Relaxed surfaces of Be3N2 (P63/mmc)

Miller indices refer to the conventional cell with roughly a = 2.8 Å, c = 9.7 Å. A slab's termination, or an adsorbate's site, needn't be the most stable one. Unless it was free, the lattice is the bulk crystal's, which may come from another functional.

A (10-10) slab (30 Be and 20 N atoms), relaxed in r2SCAN:
50
Lattice="2.8363 0 0 0 9.7274 0 0 0 24.8829" pbc="T T F"
N 0.009 7.384 6.734
Be 0.009 5.802 6.797
Be 0.009 8.935 6.921
N 1.427 4.967 7.424
Be 1.427 7.246 7.519
N 1.427 0.09 7.575
Be 1.427 1.844 7.597
Be 0.009 4.032 7.874
N 0.009 2.378 8.118
Be 0.009 0.661 8.468
Be 1.427 5.548 9.103
N 1.427 7.247 9.194
Be 1.427 8.886 9.261
Be 0.009 2.707 9.853
N 0.009 4.807 9.974
Be 0.009 7.202 10.004
N 0.009 9.681 9.999
N 1.427 2.455 10.679
Be 1.427 0.785 10.78
Be 1.427 4.132 10.766
Be 0.009 5.602 11.61
Be 0.009 8.944 11.618
N 0.009 7.267 11.652
Be 1.427 2.476 12.347
N 1.427 4.858 12.413
N 1.427 9.722 12.413
Be 1.427 7.24 12.478
Be 0.009 0.772 13.208
N 0.009 2.45 13.174
Be 0.009 4.114 13.216
Be 1.427 8.931 14.046
Be 1.427 5.584 14.06
N 1.427 7.262 14.147
N 0.009 0.035 14.827
Be 0.009 2.514 14.822
N 0.009 4.909 14.852
Be 0.009 7.009 14.972
Be 1.427 0.83 15.565
N 1.427 2.469 15.632
Be 1.427 4.168 15.722
Be 0.009 9.055 16.358
N 0.009 7.338 16.708
Be 0.009 5.684 16.952
Be 1.427 7.872 17.229
Be 1.427 2.47 17.306
N 1.427 9.626 17.251
N 1.427 4.749 17.402
Be 0.009 0.781 17.905
Be 0.009 3.914 18.029
N 0.009 2.332 18.091

A (10-11) slab (60 Be and 40 N atoms), relaxed in r2SCAN:
100
Lattice="5.6727 0 0 1.4182 10.0327 0 0 0 25.3279" pbc="T T F"
N 5.686 0.164 6.895
Be 1.42 8.621 6.981
Be 5.686 1.803 7.215
Be 1.457 5.577 7.43
Be 4.231 5.671 7.526
N 1.44 7.166 7.503
Be 2.844 2.755 7.605
N 4.256 7.261 7.739
Be 1.227 0.415 7.947
Be 4.457 0.425 7.909
N 2.841 4.544 7.873
N 1.419 2.135 7.996
N 4.268 2.133 7.985
N 5.676 4.811 7.987
Be 5.734 6.986 8.409
Be 4.312 8.677 8.426
Be 1.259 3.779 8.485
Be 4.42 3.773 8.486
Be 2.774 7.23 8.458
N 2.944 9.402 9.164
N 5.575 9.506 9.194
Be 4.238 1.711 9.673
Be 1.423 1.896 9.716
Be 2.832 5.015 9.659
Be 5.682 5.093 9.731
Be 1.439 9.898 9.995
N 2.818 6.658 10.051
N 5.691 6.704 10.087
Be 4.233 10.009 10.126
N 1.407 4.056 10.274
N 4.265 4.115 10.29
N 5.673 1.542 10.435
N 2.831 1.606 10.484
Be 2.851 8.285 10.502
Be 5.673 8.313 10.49
Be 2.86 3.197 10.908
Be 5.646 3.167 10.904
Be 1.425 6.532 10.894
Be 4.249 6.484 10.862
N 1.429 8.829 11.464
N 4.248 8.822 11.51
Be 5.672 1.095 12.028
Be 2.836 1.191 12.081
Be 1.425 4.448 12.057
Be 4.247 4.462 12.065
Be 2.85 9.361 12.449
N 1.424 6.068 12.471
N 4.25 6.075 12.468
Be 5.656 9.359 12.456
N 2.839 3.51 12.666
N 5.67 3.516 12.662
N 1.412 0.958 12.857
N 4.259 0.95 12.86
Be 1.404 7.697 12.879
Be 4.271 7.699 12.871
Be 5.673 5.835 13.247
Be 1.411 2.578 13.271
Be 4.262 2.564 13.262
Be 2.837 5.931 13.3
N 5.679 8.237 13.818
N 2.825 8.229 13.864
Be 1.411 0.494 14.434
Be 5.649 3.829 14.42
Be 2.863 3.859 14.424
Be 4.26 0.542 14.466
N 5.678 5.42 14.844
Be 4.254 8.746 14.838
Be 1.404 8.774 14.826
N 2.836 5.484 14.893
N 4.244 2.91 15.038
N 1.429 2.969 15.054
N 2.818 0.322 15.241
Be 5.694 7.049 15.202
N 5.691 0.368 15.277
Be 2.816 7.161 15.333
Be 2.827 1.933 15.597
Be 1.413 5.13 15.612
Be 5.677 2.011 15.669
Be 4.271 5.314 15.655
N 4.352 7.553 16.134
N 1.311 7.656 16.164
Be 1.578 3.247 16.843
Be 4.089 3.253 16.842
Be 2.775 0.04 16.918
Be 5.615 8.382 16.902
Be 1.48 9.829 16.87
N 2.833 2.214 17.341
N 1.417 4.891 17.332
N 4.241 4.893 17.343
Be 1.609 6.611 17.38
Be 4.052 6.601 17.418
N 5.668 2.481 17.455
N 5.671 9.798 17.589
Be 5.665 4.27 17.723
Be 4.278 1.355 17.802
N 2.815 9.892 17.824
Be 1.379 1.449 17.898
Be 2.823 5.223 18.113
Be 2.835 8.438 18.347
N 2.823 6.862 18.433

A (21-30) slab (72 Be and 48 N atoms), relaxed in r2SCAN:
120
Lattice="7.5042 0 0 0 9.7274 0 0 0 24.2514" pbc="T T F"
N 0.709 7.279 6.59
Be 1.129 8.772 6.628
Be 0.548 5.67 6.769
N 2.164 0.169 7.111
Be 2.125 1.92 7.108
N 2.085 5.034 7.119
Be 2.134 6.747 7.136
N 3.644 2.428 7.209
Be 3.355 4.008 7.265
Be 3.691 0.834 7.441
N 5.451 7.355 7.608
Be 5.495 5.775 7.774
Be 7.079 7.277 7.848
Be 5.591 8.92 7.804
N 6.987 5.009 7.922
Be 0.946 4.093 8.039
N 6.923 0.165 8.078
Be 6.961 1.902 8.089
N 0.972 2.419 8.108
Be 1.041 0.647 8.304
N 2.746 7.286 8.533
Be 2.739 8.947 8.472
Be 2.715 5.581 8.655
Be 4.255 2.649 8.761
N 4.319 4.812 8.761
Be 4.347 7.389 8.821
N 4.303 9.695 8.803
Be 5.957 4.1 9.001
N 5.852 2.446 9.103
Be 5.783 0.77 9.261
Be 0.056 5.657 9.472
N 0.047 7.335 9.464
Be 7.466 8.995 9.512
Be 1.571 2.621 9.716
N 1.627 4.816 9.842
Be 1.648 7.455 9.783
N 1.61 9.682 9.823
N 3.19 2.452 10.04
Be 3.17 0.783 10.071
Be 3.211 4.104 10.148
Be 4.873 5.619 10.369
N 4.847 7.294 10.404
Be 4.813 8.95 10.469
Be 6.407 2.547 10.675
N 6.448 4.862 10.69
Be 6.464 7.322 10.707
N 6.403 9.725 10.755
Be 0.525 0.779 11.006
N 0.515 2.447 10.98
Be 0.537 4.126 11.032
Be 2.134 5.645 11.315
N 2.164 7.312 11.347
Be 2.154 8.982 11.354
N 3.75 0.048 11.613
Be 3.735 2.381 11.608
N 3.77 4.911 11.618
Be 3.772 7.214 11.654
Be 5.374 0.785 11.95
N 5.344 2.454 11.927
Be 5.36 4.125 11.931
Be 6.955 5.649 12.249
N 6.986 7.318 12.273
Be 6.97 8.989 12.268
Be 1.053 2.35 12.545
N 1.055 0.048 12.581
N 1.075 4.911 12.586
Be 1.09 7.245 12.591
Be 2.672 4.118 12.845
Be 2.691 0.782 12.884
N 2.661 2.448 12.853
Be 4.3 5.643 13.192
N 4.31 7.31 13.219
Be 4.288 8.99 13.167
N 5.926 4.861 13.444
Be 5.865 2.458 13.493
Be 5.922 7.411 13.524
N 5.881 9.726 13.509
Be 0.012 4.086 13.73
Be 7.456 0.756 13.83
N 7.483 2.43 13.795
Be 1.655 5.647 14.128
Be 1.615 8.967 14.05
N 1.635 7.315 14.16
Be 3.177 2.592 14.416
N 3.215 4.818 14.377
N 3.198 9.68 14.358
Be 3.254 7.483 14.483
Be 4.769 0.794 14.727
N 4.778 2.472 14.736
Be 4.863 4.131 14.687
Be 6.546 5.634 14.937
N 6.477 7.31 15.096
Be 6.373 8.964 15.198
Be 0.477 2.526 15.378
N 0.522 4.832 15.397
Be 0.57 7.513 15.438
N 0.506 9.676 15.439
Be 2.109 0.717 15.543
N 2.079 2.422 15.667
Be 2.086 4.084 15.727
Be 3.785 5.51 15.897
N 5.407 5.029 16.121
Be 5.369 6.766 16.11
N 3.853 7.282 16.091
Be 3.878 8.957 16.158
N 5.342 0.145 16.277
Be 6.833 0.912 16.425
Be 5.249 2.416 16.352
Be 6.738 4.058 16.395
N 6.877 2.493 16.592
Be 1.134 5.698 16.758
Be 1.469 8.872 16.932
N 1.181 7.292 16.991
N 2.74 0.17 17.08
Be 2.691 1.882 17.063
N 2.66 5.033 17.089
Be 2.7 6.785 17.091
Be 4.276 0.805 17.429
N 4.115 2.415 17.611
Be 3.69 3.906 17.575

A (11-20) slab (48 Be and 32 N atoms), relaxed in r2SCAN:
80
Lattice="4.9127 0 0 0 9.7274 0 0 0 23.3472" pbc="T T F"
N 1.527 2.446 6.609
N 3.397 7.31 6.609
Be 1.209 0.887 6.699
Be 3.716 5.751 6.699
Be 0.007 2.935 6.819
Be 1.597 4.054 6.832
N 0.022 4.668 6.829
Be 0.004 7.799 6.819
Be 3.327 8.918 6.832
N 4.902 9.531 6.829
Be 4.103 0.746 8.046
Be 2.405 2.208 8.022
Be 0.821 5.61 8.046
Be 2.52 7.072 8.022
N 2.45 0.076 8.053
N 4.034 2.417 8.066
N 2.474 4.94 8.053
N 0.89 7.28 8.066
Be 4.003 4.111 8.182
Be 0.922 8.974 8.182
N 1.617 2.425 9.494
Be 4.883 2.364 9.501
Be 1.614 4.091 9.509
Be 0.041 7.228 9.501
N 3.307 7.289 9.494
Be 3.311 8.955 9.509
N 0.014 0.013 9.567
Be 1.633 0.766 9.572
N 4.91 4.877 9.567
Be 3.291 5.63 9.572
Be 4.088 0.752 10.941
N 4.084 2.422 10.939
Be 2.444 2.487 10.925
Be 4.119 4.091 10.947
N 2.458 4.831 10.92
Be 0.836 5.615 10.941
N 0.841 7.285 10.939
Be 2.48 7.351 10.925
Be 0.805 8.954 10.947
N 2.466 9.694 10.92
Be 1.663 0.756 12.348
Be 3.262 5.619 12.348
N 0.002 0.015 12.375
N 1.627 2.425 12.356
Be 4.901 2.359 12.37
Be 1.632 4.094 12.354
N 0.01 4.879 12.375
Be 0.024 7.222 12.37
N 3.297 7.288 12.356
Be 3.292 8.958 12.354
Be 4.089 4.08 13.723
N 2.47 4.833 13.729
Be 0.835 8.944 13.723
N 2.454 9.697 13.729
Be 4.07 0.755 13.786
N 4.074 2.421 13.801
Be 2.427 2.482 13.794
Be 0.854 5.618 13.786
N 0.851 7.285 13.801
Be 2.497 7.346 13.794
Be 1.546 0.735 15.114
Be 3.378 5.599 15.114
N 1.578 2.43 15.229
Be 1.647 4.1 15.249
N 4.906 4.77 15.242
N 3.347 7.293 15.229
Be 3.277 8.964 15.249
N 0.018 9.634 15.242
Be 4.861 2.638 15.273
Be 0.063 7.501 15.273
N 2.479 0.179 16.466
Be 4.053 0.792 16.463
Be 2.464 1.911 16.477
N 2.446 5.042 16.466
Be 0.871 5.656 16.463
Be 2.46 6.775 16.477
Be 3.665 3.959 16.596
Be 1.259 8.823 16.596
N 3.983 2.4 16.686
N 0.941 7.264 16.686
